Relaxed structures from a DFT study of an adlayer of BH on Mo(111)

They can include metastable forms and reference structures, such as a clean host or a free molecule. Learned potentials proposed many of the starting structures, and made any amorphous part.

A slab (BHMo84), relaxed in rev-vdW-DF2 with the first 42 atoms held:
86
Lattice="11.7814 0 0 -5.8907 10.203 0 0 0 27.5" pbc="T T F"
Mo 9.257 0.486 6
Mo 1.683 1.943 6
Mo 5.891 3.401 6
Mo -1.683 4.859 6
Mo 2.525 6.316 6
Mo 6.732 7.774 6
Mo -0.841 9.231 6
Mo 6.732 0.972 6.909
Mo -0.841 2.429 6.909
Mo 3.366 3.887 6.909
Mo 7.574 5.344 6.909
Mo 0 6.802 6.909
Mo 4.208 8.26 6.909
Mo -3.366 9.717 6.909
Mo 0 0 7.818
Mo 4.208 1.458 7.818
Mo 8.415 2.915 7.818
Mo 0.842 4.373 7.818
Mo 5.049 5.83 7.818
Mo -2.525 7.288 7.818
Mo 1.683 8.745 7.818
Mo 9.257 0.486 8.727
Mo 1.683 1.943 8.727
Mo 5.891 3.401 8.727
Mo -1.683 4.859 8.727
Mo 2.525 6.316 8.727
Mo 6.732 7.774 8.727
Mo -0.841 9.231 8.727
Mo 6.732 0.972 9.636
Mo -0.841 2.429 9.636
Mo 3.366 3.887 9.636
Mo 7.574 5.344 9.636
Mo 0 6.802 9.636
Mo 4.208 8.26 9.636
Mo -3.366 9.717 9.636
Mo 0 0 10.545
Mo 4.208 1.458 10.545
Mo 8.415 2.915 10.545
Mo 0.842 4.373 10.545
Mo 5.049 5.83 10.545
Mo -2.525 7.288 10.545
Mo 1.683 8.745 10.545
Mo -1.685 4.86 11.428
Mo 9.254 0.484 11.471
Mo 1.683 1.942 11.47
Mo 5.888 3.401 11.469
Mo 2.528 6.316 11.469
Mo 6.73 7.779 11.47
Mo -0.843 9.233 11.47
Mo 6.729 0.965 12.403
Mo -0.841 2.418 12.398
Mo 3.367 3.885 12.403
Mo 7.563 5.343 12.396
Mo 0.002 6.801 12.396
Mo 4.205 8.256 12.406
Mo -3.373 9.716 12.404
Mo 11.768 0.013 13.301
Mo 4.201 1.456 13.287
Mo 8.401 2.908 13.288
Mo 0.842 4.368 13.287
Mo 5.057 5.829 13.3
Mo -2.533 7.294 13.29
Mo 1.667 8.732 13.298
Mo -1.689 4.853 14.137
Mo 9.242 0.48 14.305
Mo 1.677 1.942 14.316
Mo 5.877 3.399 14.309
Mo 2.525 6.308 14.305
Mo 6.724 7.779 14.307
Mo -0.851 9.232 14.31
Mo 6.725 0.965 15.032
Mo -0.862 2.445 15.046
Mo 3.359 3.886 15.036
Mo 7.586 5.34 15.045
Mo -0.019 6.78 15.041
Mo 4.198 8.258 15.032
Mo -3.377 9.717 15.035
Mo 4.196 1.457 15.739
Mo 8.404 2.922 15.764
Mo 0.82 4.373 15.765
Mo 5.037 5.832 15.756
Mo -2.534 7.276 15.762
Mo 1.668 8.74 15.754
Mo 5.873 10.199 15.756
B -1.71 4.858 16.258
H -1.708 4.861 17.473

A slab (BHMo84), relaxed in rev-vdW-DF2 with the first 42 atoms held:
86
Lattice="11.7814 0 0 -5.8907 10.203 0 0 0 27.5" pbc="T T F"
Mo 9.257 0.486 6
Mo 1.683 1.943 6
Mo 5.891 3.401 6
Mo -1.683 4.859 6
Mo 2.525 6.316 6
Mo 6.732 7.774 6
Mo -0.841 9.231 6
Mo 6.732 0.972 6.909
Mo -0.841 2.429 6.909
Mo 3.366 3.887 6.909
Mo 7.574 5.344 6.909
Mo 0 6.802 6.909
Mo 4.208 8.26 6.909
Mo -3.366 9.717 6.909
Mo 0 0 7.818
Mo 4.208 1.458 7.818
Mo 8.415 2.915 7.818
Mo 0.842 4.373 7.818
Mo 5.049 5.83 7.818
Mo -2.525 7.288 7.818
Mo 1.683 8.745 7.818
Mo 9.257 0.486 8.727
Mo 1.683 1.943 8.727
Mo 5.891 3.401 8.727
Mo -1.683 4.859 8.727
Mo 2.525 6.316 8.727
Mo 6.732 7.774 8.727
Mo -0.841 9.231 8.727
Mo 6.732 0.972 9.636
Mo -0.841 2.429 9.636
Mo 3.366 3.887 9.636
Mo 7.574 5.344 9.636
Mo 0 6.802 9.636
Mo 4.208 8.26 9.636
Mo -3.366 9.717 9.636
Mo 0 0 10.545
Mo 4.208 1.458 10.545
Mo 8.415 2.915 10.545
Mo 0.842 4.373 10.545
Mo 5.049 5.83 10.545
Mo -2.525 7.288 10.545
Mo 1.683 8.745 10.545
Mo -1.685 4.862 11.436
Mo 9.259 0.485 11.466
Mo 1.684 1.943 11.472
Mo 5.885 3.401 11.469
Mo 2.528 6.315 11.466
Mo 6.736 7.777 11.472
Mo -0.841 9.232 11.469
Mo 6.729 0.964 12.402
Mo -0.835 2.416 12.397
Mo 3.365 3.881 12.41
Mo 7.567 5.34 12.394
Mo 0.003 6.799 12.383
Mo 4.209 8.257 12.404
Mo -3.373 9.715 12.405
Mo -0.006 0.012 13.304
Mo 4.199 1.447 13.294
Mo 8.399 2.905 13.286
Mo 0.838 4.382 13.294
Mo 5.058 5.828 13.299
Mo -2.516 7.292 13.29
Mo 1.678 8.742 13.294
Mo -1.708 4.839 14.141
Mo 9.252 0.489 14.294
Mo 1.673 1.947 14.312
Mo 5.865 3.392 14.296
Mo 2.547 6.302 14.288
Mo 6.74 7.777 14.294
Mo -0.871 9.219 14.294
Mo 6.723 0.959 15.027
Mo 3.372 3.874 15.039
Mo 7.566 5.338 15.034
Mo 0.029 6.82 15.028
Mo 4.209 8.255 15.024
Mo -3.379 9.703 15.04
Mo -0.857 2.441 15.055
Mo 4.199 1.442 15.746
Mo 8.394 2.909 15.743
Mo 0.778 4.405 15.771
Mo 5.05 5.838 15.756
Mo -2.518 7.219 15.821
Mo 1.69 8.757 15.756
Mo 5.885 10.198 15.761
B -1.387 5.281 16.257
H -1.981 5.792 17.248

A slab (BHMo84), relaxed in rev-vdW-DF2 with the first 42 atoms held:
86
Lattice="11.7814 0 0 -5.8907 10.203 0 0 0 27.5" pbc="T T F"
Mo 9.257 0.486 6
Mo 1.683 1.943 6
Mo 5.891 3.401 6
Mo -1.683 4.859 6
Mo 2.525 6.316 6
Mo 6.732 7.774 6
Mo -0.841 9.231 6
Mo 6.732 0.972 6.909
Mo -0.841 2.429 6.909
Mo 3.366 3.887 6.909
Mo 7.574 5.344 6.909
Mo 0 6.802 6.909
Mo 4.208 8.26 6.909
Mo -3.366 9.717 6.909
Mo 0 0 7.818
Mo 4.208 1.458 7.818
Mo 8.415 2.915 7.818
Mo 0.842 4.373 7.818
Mo 5.049 5.83 7.818
Mo -2.525 7.288 7.818
Mo 1.683 8.745 7.818
Mo 9.257 0.486 8.727
Mo 1.683 1.943 8.727
Mo 5.891 3.401 8.727
Mo -1.683 4.859 8.727
Mo 2.525 6.316 8.727
Mo 6.732 7.774 8.727
Mo -0.841 9.231 8.727
Mo 6.732 0.972 9.636
Mo -0.841 2.429 9.636
Mo 3.366 3.887 9.636
Mo 7.574 5.344 9.636
Mo 0 6.802 9.636
Mo 4.208 8.26 9.636
Mo -3.366 9.717 9.636
Mo 0 0 10.545
Mo 4.208 1.458 10.545
Mo 8.415 2.915 10.545
Mo 0.842 4.373 10.545
Mo 5.049 5.83 10.545
Mo -2.525 7.288 10.545
Mo 1.683 8.745 10.545
Mo -1.686 4.861 11.435
Mo 9.254 0.488 11.472
Mo 1.684 1.938 11.47
Mo 5.889 3.4 11.466
Mo 2.527 6.317 11.463
Mo 6.73 7.777 11.47
Mo -0.843 9.23 11.473
Mo 6.732 0.963 12.411
Mo -0.838 2.414 12.394
Mo 3.368 3.881 12.4
Mo 7.568 5.342 12.383
Mo 0.002 6.801 12.395
Mo 4.207 8.259 12.405
Mo -3.37 9.714 12.407
Mo 11.772 0.011 13.302
Mo 4.202 1.452 13.293
Mo 8.402 2.925 13.292
Mo 0.849 4.369 13.285
Mo 5.048 5.826 13.296
Mo -2.539 7.284 13.291
Mo 1.676 8.735 13.299
Mo -1.661 4.855 14.139
Mo 9.25 0.493 14.308
Mo 1.674 1.944 14.306
Mo 5.88 3.375 14.29
Mo 2.534 6.311 14.287
Mo 6.737 7.789 14.292
Mo -0.849 9.224 14.301
Mo 6.723 0.951 15.036
Mo 3.365 3.879 15.03
Mo 7.53 5.342 15.03
Mo 0.001 6.797 15.031
Mo 4.211 8.257 15.026
Mo -3.368 9.707 15.036
Mo -0.854 2.443 15.056
Mo 4.19 1.448 15.745
Mo 0.839 4.377 15.742
Mo 8.431 2.974 15.773
Mo 5.023 5.822 15.76
Mo -2.512 7.224 15.818
Mo 1.678 8.74 15.754
Mo 5.871 10.199 15.757
B -2.181 5.004 16.255
H -2.051 5.769 17.25

A slab (B3H3Mo84), relaxed in rev-vdW-DF2 with the first 42 atoms held:
90
Lattice="11.7814 0 0 -5.8907 10.203 0 0 0 27.5" pbc="T T F"
Mo 9.257 0.486 6
Mo 1.683 1.943 6
Mo 5.891 3.401 6
Mo -1.683 4.859 6
Mo 2.525 6.316 6
Mo 6.732 7.774 6
Mo -0.841 9.231 6
Mo 6.732 0.972 6.909
Mo -0.841 2.429 6.909
Mo 3.366 3.887 6.909
Mo 7.574 5.344 6.909
Mo 0 6.802 6.909
Mo 4.208 8.26 6.909
Mo -3.366 9.717 6.909
Mo 0 0 7.818
Mo 4.208 1.458 7.818
Mo 8.415 2.915 7.818
Mo 0.842 4.373 7.818
Mo 5.049 5.83 7.818
Mo -2.525 7.288 7.818
Mo 1.683 8.745 7.818
Mo 9.257 0.486 8.727
Mo 1.683 1.943 8.727
Mo 5.891 3.401 8.727
Mo -1.683 4.859 8.727
Mo 2.525 6.316 8.727
Mo 6.732 7.774 8.727
Mo -0.841 9.231 8.727
Mo 6.732 0.972 9.636
Mo -0.841 2.429 9.636
Mo 3.366 3.887 9.636
Mo 7.574 5.344 9.636
Mo 0 6.802 9.636
Mo 4.208 8.26 9.636
Mo -3.366 9.717 9.636
Mo 0 0 10.545
Mo 4.208 1.458 10.545
Mo 8.415 2.915 10.545
Mo 0.842 4.373 10.545
Mo 5.049 5.83 10.545
Mo -2.525 7.288 10.545
Mo 1.683 8.745 10.545
Mo 9.258 0.487 11.428
Mo 1.683 1.952 11.47
Mo 5.888 3.403 11.471
Mo -1.679 4.859 11.474
Mo 2.522 6.314 11.465
Mo 6.724 7.769 11.467
Mo -0.842 9.226 11.463
Mo 6.724 0.975 12.387
Mo -0.83 2.434 12.407
Mo 3.368 3.886 12.386
Mo 7.575 5.346 12.391
Mo 0 6.794 12.383
Mo 4.202 8.243 12.405
Mo -3.367 9.715 12.389
Mo 4.221 1.444 13.298
Mo 8.415 2.914 13.295
Mo 0.853 4.385 13.337
Mo 5.033 5.831 13.307
Mo -2.546 7.289 13.286
Mo 1.666 8.733 13.296
Mo 5.885 10.197 13.292
Mo 9.247 0.488 14.124
Mo 1.664 1.931 14.273
Mo 5.913 3.418 14.274
Mo -1.689 4.832 14.278
Mo 2.542 6.336 14.266
Mo 6.719 7.763 14.291
Mo -0.842 9.248 14.256
Mo 6.749 0.984 15.047
Mo 3.402 3.77 15.04
Mo 7.583 5.337 15.028
Mo -0.131 6.817 15.032
Mo -3.371 9.717 15.017
Mo -0.854 2.414 15.056
Mo 4.219 8.313 15.085
Mo 11.761 0.008 15.773
Mo 4.192 1.41 15.78
Mo 8.422 2.892 15.779
Mo 0.936 4.49 15.833
Mo 5.077 5.858 15.817
Mo -2.593 7.292 15.762
Mo 1.702 8.777 15.818
B 9.179 0.412 16.263
B 2.92 5.487 16.452
B 1.63 6.597 16.454
H 3.813 5.775 17.325
H 1.792 7.519 17.332
H 9.284 0.55 17.467

A slab (B3H3Mo84), relaxed in rev-vdW-DF2 with the first 42 atoms held:
90
Lattice="11.7814 0 0 -5.8907 10.203 0 0 0 27.5" pbc="T T F"
Mo 9.257 0.486 6
Mo 1.683 1.943 6
Mo 5.891 3.401 6
Mo -1.683 4.859 6
Mo 2.525 6.316 6
Mo 6.732 7.774 6
Mo -0.841 9.231 6
Mo 6.732 0.972 6.909
Mo -0.841 2.429 6.909
Mo 3.366 3.887 6.909
Mo 7.574 5.344 6.909
Mo 0 6.802 6.909
Mo 4.208 8.26 6.909
Mo -3.366 9.717 6.909
Mo 0 0 7.818
Mo 4.208 1.458 7.818
Mo 8.415 2.915 7.818
Mo 0.842 4.373 7.818
Mo 5.049 5.83 7.818
Mo -2.525 7.288 7.818
Mo 1.683 8.745 7.818
Mo 9.257 0.486 8.727
Mo 1.683 1.943 8.727
Mo 5.891 3.401 8.727
Mo -1.683 4.859 8.727
Mo 2.525 6.316 8.727
Mo 6.732 7.774 8.727
Mo -0.841 9.231 8.727
Mo 6.732 0.972 9.636
Mo -0.841 2.429 9.636
Mo 3.366 3.887 9.636
Mo 7.574 5.344 9.636
Mo 0 6.802 9.636
Mo 4.208 8.26 9.636
Mo -3.366 9.717 9.636
Mo 0 0 10.545
Mo 4.208 1.458 10.545
Mo 8.415 2.915 10.545
Mo 0.842 4.373 10.545
Mo 5.049 5.83 10.545
Mo -2.525 7.288 10.545
Mo 1.683 8.745 10.545
Mo 9.257 0.487 11.443
Mo 1.68 1.955 11.463
Mo 5.888 3.4 11.471
Mo -1.68 4.856 11.475
Mo 2.521 6.319 11.463
Mo 6.724 7.765 11.464
Mo -0.843 9.227 11.46
Mo 6.727 0.974 12.375
Mo -0.835 2.432 12.405
Mo 3.368 3.89 12.384
Mo 7.578 5.341 12.392
Mo 0.002 6.792 12.386
Mo 4.202 8.242 12.405
Mo -3.368 9.711 12.381
Mo 4.202 1.445 13.29
Mo 8.406 2.899 13.301
Mo 0.857 4.391 13.339
Mo 5.034 5.826 13.306
Mo -2.546 7.284 13.289
Mo 1.665 8.748 13.292
Mo -5.89 10.202 13.292
Mo 9.268 0.485 14.153
Mo 1.669 1.937 14.248
Mo -0.84 9.231 14.235
Mo 5.922 3.429 14.262
Mo -1.698 4.818 14.269
Mo 2.546 6.351 14.262
Mo 6.716 7.761 14.269
Mo 6.667 0.99 15.033
Mo -0.831 2.43 15.048
Mo 3.403 3.773 15.036
Mo 7.586 5.335 15.029
Mo -0.136 6.81 15.033
Mo -3.372 9.709 15.006
Mo 4.237 8.304 15.08
Mo 0.02 0.006 15.753
Mo 4.164 1.41 15.782
Mo 8.451 2.833 15.844
Mo 0.942 4.495 15.834
Mo 5.076 5.857 15.818
Mo -2.6 7.279 15.769
Mo 1.705 8.815 15.813
B 8.625 0.619 16.299
B 2.919 5.498 16.446
B 1.636 6.62 16.442
H 8.893 1.415 17.25
H 3.811 5.784 17.322
H 1.797 7.542 17.321

A slab (B3H3Mo84), relaxed in rev-vdW-DF2 with the first 42 atoms held:
90
Lattice="11.7814 0 0 -5.8907 10.203 0 0 0 27.5" pbc="T T F"
Mo 9.257 0.486 6
Mo 1.683 1.943 6
Mo 5.891 3.401 6
Mo -1.683 4.859 6
Mo 2.525 6.316 6
Mo 6.732 7.774 6
Mo -0.841 9.231 6
Mo 6.732 0.972 6.909
Mo -0.841 2.429 6.909
Mo 3.366 3.887 6.909
Mo 7.574 5.344 6.909
Mo 0 6.802 6.909
Mo 4.208 8.26 6.909
Mo -3.366 9.717 6.909
Mo 0 0 7.818
Mo 4.208 1.458 7.818
Mo 8.415 2.915 7.818
Mo 0.842 4.373 7.818
Mo 5.049 5.83 7.818
Mo -2.525 7.288 7.818
Mo 1.683 8.745 7.818
Mo 9.257 0.486 8.727
Mo 1.683 1.943 8.727
Mo 5.891 3.401 8.727
Mo -1.683 4.859 8.727
Mo 2.525 6.316 8.727
Mo 6.732 7.774 8.727
Mo -0.841 9.231 8.727
Mo 6.732 0.972 9.636
Mo -0.841 2.429 9.636
Mo 3.366 3.887 9.636
Mo 7.574 5.344 9.636
Mo 0 6.802 9.636
Mo 4.208 8.26 9.636
Mo -3.366 9.717 9.636
Mo 0 0 10.545
Mo 4.208 1.458 10.545
Mo 8.415 2.915 10.545
Mo 0.842 4.373 10.545
Mo 5.049 5.83 10.545
Mo -2.525 7.288 10.545
Mo 1.683 8.745 10.545
Mo 1.676 1.955 11.441
Mo 9.258 0.484 11.471
Mo 5.889 3.4 11.465
Mo -1.68 4.862 11.472
Mo 2.523 6.316 11.464
Mo 6.717 7.775 11.466
Mo -0.84 9.223 11.461
Mo 6.743 0.975 12.388
Mo -0.841 2.433 12.388
Mo 3.367 3.894 12.384
Mo 7.577 5.342 12.39
Mo 0.004 6.796 12.392
Mo 4.204 8.248 12.413
Mo -3.366 9.714 12.377
Mo 11.764 0.013 13.299
Mo 4.22 1.438 13.284
Mo 8.41 2.908 13.298
Mo 0.846 4.389 13.332
Mo 5.031 5.812 13.306
Mo -2.556 7.303 13.289
Mo 1.681 8.733 13.305
Mo 1.691 1.933 14.139
Mo -0.813 9.238 14.239
Mo 9.265 0.469 14.271
Mo 5.903 3.415 14.266
Mo -1.69 4.858 14.26
Mo 2.549 6.334 14.268
Mo 6.708 7.776 14.269
Mo 6.739 0.986 15.02
Mo -0.912 2.459 15.033
Mo 7.585 5.345 15.014
Mo -0.143 6.829 15.037
Mo -3.364 9.709 15.011
Mo 3.4 3.749 15.065
Mo 4.248 8.296 15.067
Mo 0.072 0.071 15.844
Mo 4.212 1.383 15.763
Mo 8.387 2.905 15.777
Mo 5.075 5.863 15.816
Mo -2.612 7.305 15.775
Mo 1.699 8.763 15.805
Mo 0.958 4.408 15.865
B 1.066 2.089 16.261
B 2.917 5.482 16.445
B 1.602 6.554 16.441
H 0.991 1.288 17.239
H 3.809 5.775 17.317
H 1.738 7.477 17.313

A slab (B3H3Mo84), relaxed in rev-vdW-DF2 with the first 42 atoms held:
90
Lattice="11.7814 0 0 -5.8907 10.203 0 0 0 27.5" pbc="T T F"
Mo 9.257 0.486 6
Mo 1.683 1.943 6
Mo 5.891 3.401 6
Mo -1.683 4.859 6
Mo 2.525 6.316 6
Mo 6.732 7.774 6
Mo -0.841 9.231 6
Mo 6.732 0.972 6.909
Mo -0.841 2.429 6.909
Mo 3.366 3.887 6.909
Mo 7.574 5.344 6.909
Mo 0 6.802 6.909
Mo 4.208 8.26 6.909
Mo -3.366 9.717 6.909
Mo 0 0 7.818
Mo 4.208 1.458 7.818
Mo 8.415 2.915 7.818
Mo 0.842 4.373 7.818
Mo 5.049 5.83 7.818
Mo -2.525 7.288 7.818
Mo 1.683 8.745 7.818
Mo 9.257 0.486 8.727
Mo 1.683 1.943 8.727
Mo 5.891 3.401 8.727
Mo -1.683 4.859 8.727
Mo 2.525 6.316 8.727
Mo 6.732 7.774 8.727
Mo -0.841 9.231 8.727
Mo 6.732 0.972 9.636
Mo -0.841 2.429 9.636
Mo 3.366 3.887 9.636
Mo 7.574 5.344 9.636
Mo 0 6.802 9.636
Mo 4.208 8.26 9.636
Mo -3.366 9.717 9.636
Mo 0 0 10.545
Mo 4.208 1.458 10.545
Mo 8.415 2.915 10.545
Mo 0.842 4.373 10.545
Mo 5.049 5.83 10.545
Mo -2.525 7.288 10.545
Mo 1.683 8.745 10.545
Mo 9.259 0.485 11.435
Mo 1.68 1.951 11.471
Mo 5.888 3.401 11.467
Mo -1.673 4.861 11.475
Mo 2.522 6.315 11.464
Mo 6.726 7.771 11.464
Mo -0.839 9.225 11.468
Mo 6.725 0.975 12.385
Mo -0.827 2.438 12.401
Mo 3.363 3.887 12.386
Mo 7.578 5.345 12.39
Mo -0.001 6.796 12.383
Mo 4.199 8.245 12.39
Mo -3.364 9.719 12.397
Mo 4.215 1.451 13.297
Mo 8.414 2.916 13.293
Mo 0.851 4.385 13.34
Mo 5.038 5.826 13.3
Mo -2.543 7.289 13.29
Mo 1.679 8.733 13.295
Mo 5.876 10.191 13.297
Mo 9.232 0.498 14.116
Mo 1.648 1.929 14.278
Mo 5.907 3.428 14.255
Mo -1.686 4.822 14.278
Mo 2.525 6.34 14.259
Mo 6.738 7.769 14.273
Mo -0.828 9.25 14.251
Mo 6.723 0.994 15.029
Mo 3.396 3.782 15.038
Mo 7.585 5.343 15.025
Mo -0.123 6.834 15.029
Mo -3.346 9.719 15.018
Mo -0.858 2.411 15.078
Mo 4.248 8.263 15.068
Mo 11.709 0.006 15.782
Mo 4.192 1.423 15.778
Mo 8.401 2.892 15.757
Mo 0.943 4.485 15.838
Mo 5.083 5.851 15.821
Mo -2.578 7.288 15.767
Mo 1.769 8.812 15.897
B 9.389 0.048 16.256
B 2.918 5.505 16.456
B 1.615 6.602 16.452
H 2.71 9.978 17.226
H 3.814 5.789 17.329
H 1.727 7.522 17.352

A slab (B7H7Mo84), relaxed in rev-vdW-DF2 with the first 42 atoms held:
98
Lattice="11.7814 0 0 -5.8907 10.203 0 0 0 27.5" pbc="T T F"
Mo 9.257 0.486 6
Mo 1.683 1.943 6
Mo 5.891 3.401 6
Mo -1.683 4.859 6
Mo 2.525 6.316 6
Mo 6.732 7.774 6
Mo -0.841 9.231 6
Mo 6.732 0.972 6.909
Mo -0.841 2.429 6.909
Mo 3.366 3.887 6.909
Mo 7.574 5.344 6.909
Mo 0 6.802 6.909
Mo 4.208 8.26 6.909
Mo -3.366 9.717 6.909
Mo 0 0 7.818
Mo 4.208 1.458 7.818
Mo 8.415 2.915 7.818
Mo 0.842 4.373 7.818
Mo 5.049 5.83 7.818
Mo -2.525 7.288 7.818
Mo 1.683 8.745 7.818
Mo 9.257 0.486 8.727
Mo 1.683 1.943 8.727
Mo 5.891 3.401 8.727
Mo -1.683 4.859 8.727
Mo 2.525 6.316 8.727
Mo 6.732 7.774 8.727
Mo -0.841 9.231 8.727
Mo 6.732 0.972 9.636
Mo -0.841 2.429 9.636
Mo 3.366 3.887 9.636
Mo 7.574 5.344 9.636
Mo 0 6.802 9.636
Mo 4.208 8.26 9.636
Mo -3.366 9.717 9.636
Mo 0 0 10.545
Mo 4.208 1.458 10.545
Mo 8.415 2.915 10.545
Mo 0.842 4.373 10.545
Mo 5.049 5.83 10.545
Mo -2.525 7.288 10.545
Mo 1.683 8.745 10.545
Mo -0.851 9.242 11.414
Mo 9.266 0.482 11.472
Mo 1.676 1.939 11.469
Mo 5.9 3.41 11.466
Mo -1.692 4.845 11.467
Mo 2.531 6.321 11.476
Mo 6.722 7.768 11.473
Mo 6.737 0.984 12.373
Mo -0.838 2.409 12.382
Mo 3.36 3.888 12.376
Mo 7.56 5.344 12.397
Mo 0.002 6.785 12.358
Mo 4.211 8.264 12.41
Mo -3.384 9.703 12.364
Mo 4.197 1.48 13.277
Mo 8.418 2.901 13.343
Mo 0.828 4.375 13.288
Mo 5.041 5.823 13.337
Mo -2.525 7.287 13.279
Mo 1.655 8.762 13.277
Mo -5.868 10.182 13.349
Mo -0.863 9.2 14.053
Mo 9.28 0.458 14.244
Mo 1.691 1.883 14.23
Mo 5.887 3.4 14.238
Mo -1.694 4.844 14.225
Mo 2.516 6.331 14.245
Mo 6.731 7.758 14.258
Mo -0.736 2.501 15.035
Mo 3.221 3.916 15.035
Mo -0.01 6.742 14.983
Mo 6.65 0.943 15.063
Mo 7.668 5.376 15.068
Mo 4.069 8.245 15.086
Mo -3.254 9.734 15.108
Mo 4.24 1.422 15.84
Mo 0.814 4.421 15.818
Mo -2.468 7.298 15.839
Mo 8.439 2.745 15.904
Mo 5.114 5.688 15.891
Mo 1.478 8.787 15.89
Mo 5.935 10.027 15.907
B -0.758 9.496 16.228
B 8.434 0.489 16.457
B 10.01 1.119 16.459
B 4.923 3.484 16.472
B 6.563 3.976 16.452
B 5.781 7.801 16.468
B -4.386 8.327 16.485
H -0.111 9.007 17.212
H 7.238 3.328 17.338
H -3.675 7.696 17.348
H 10.702 0.498 17.354
H 4.748 2.565 17.356
H 5.622 6.876 17.354
H 2.318 9.796 17.354

A slab (B7H7Mo84), relaxed in rev-vdW-DF2 with the first 42 atoms held:
98
Lattice="11.7814 0 0 -5.8907 10.203 0 0 0 27.5" pbc="T T F"
Mo 9.257 0.486 6
Mo 1.683 1.943 6
Mo 5.891 3.401 6
Mo -1.683 4.859 6
Mo 2.525 6.316 6
Mo 6.732 7.774 6
Mo -0.841 9.231 6
Mo 6.732 0.972 6.909
Mo -0.841 2.429 6.909
Mo 3.366 3.887 6.909
Mo 7.574 5.344 6.909
Mo 0 6.802 6.909
Mo 4.208 8.26 6.909
Mo -3.366 9.717 6.909
Mo 0 0 7.818
Mo 4.208 1.458 7.818
Mo 8.415 2.915 7.818
Mo 0.842 4.373 7.818
Mo 5.049 5.83 7.818
Mo -2.525 7.288 7.818
Mo 1.683 8.745 7.818
Mo 9.257 0.486 8.727
Mo 1.683 1.943 8.727
Mo 5.891 3.401 8.727
Mo -1.683 4.859 8.727
Mo 2.525 6.316 8.727
Mo 6.732 7.774 8.727
Mo -0.841 9.231 8.727
Mo 6.732 0.972 9.636
Mo -0.841 2.429 9.636
Mo 3.366 3.887 9.636
Mo 7.574 5.344 9.636
Mo 0 6.802 9.636
Mo 4.208 8.26 9.636
Mo -3.366 9.717 9.636
Mo 0 0 10.545
Mo 4.208 1.458 10.545
Mo 8.415 2.915 10.545
Mo 0.842 4.373 10.545
Mo 5.049 5.83 10.545
Mo -2.525 7.288 10.545
Mo 1.683 8.745 10.545
Mo -1.69 4.853 11.431
Mo 9.259 0.483 11.472
Mo 1.672 1.937 11.47
Mo 5.898 3.401 11.465
Mo 2.533 6.321 11.466
Mo 6.723 7.769 11.476
Mo -0.849 9.237 11.462
Mo 6.731 0.974 12.39
Mo -0.841 2.403 12.385
Mo 3.369 3.877 12.37
Mo 7.564 5.341 12.378
Mo 0.009 6.792 12.36
Mo 4.211 8.266 12.399
Mo -3.371 9.704 12.37
Mo 4.187 1.47 13.287
Mo 8.415 2.897 13.318
Mo 0.846 4.383 13.28
Mo 5.048 5.812 13.329
Mo -2.527 7.302 13.29
Mo 1.66 8.751 13.304
Mo 5.887 10.2 13.349
Mo -1.668 4.848 14.082
Mo 1.66 1.904 14.234
Mo 5.885 3.372 14.247
Mo 2.53 6.315 14.222
Mo -0.851 9.184 14.222
Mo 9.275 0.482 14.265
Mo 6.741 7.758 14.253
Mo 6.618 0.933 15.038
Mo 3.241 3.886 15.028
Mo 0.012 6.768 15.009
Mo -3.293 9.748 15.028
Mo -0.755 2.543 15.1
Mo 7.644 5.355 15.056
Mo 4.104 8.223 15.065
Mo 4.201 1.431 15.84
Mo 0.824 4.472 15.813
Mo 1.654 8.729 15.84
Mo 8.488 2.828 15.911
Mo 5.096 5.687 15.895
Mo -2.506 7.148 15.923
Mo 5.907 10.037 15.905
B -2.031 4.879 16.228
B 6.556 3.961 16.45
B 8.337 0.598 16.473
B 9.963 1.097 16.465
B 4.929 3.487 16.483
B 5.835 7.786 16.468
B -4.35 8.391 16.478
H -2.014 5.659 17.235
H 2.215 9.894 17.344
H 10.647 0.461 17.353
H 4.715 2.576 17.358
H 7.274 3.384 17.352
H 5.663 6.866 17.354
H -3.617 7.818 17.374
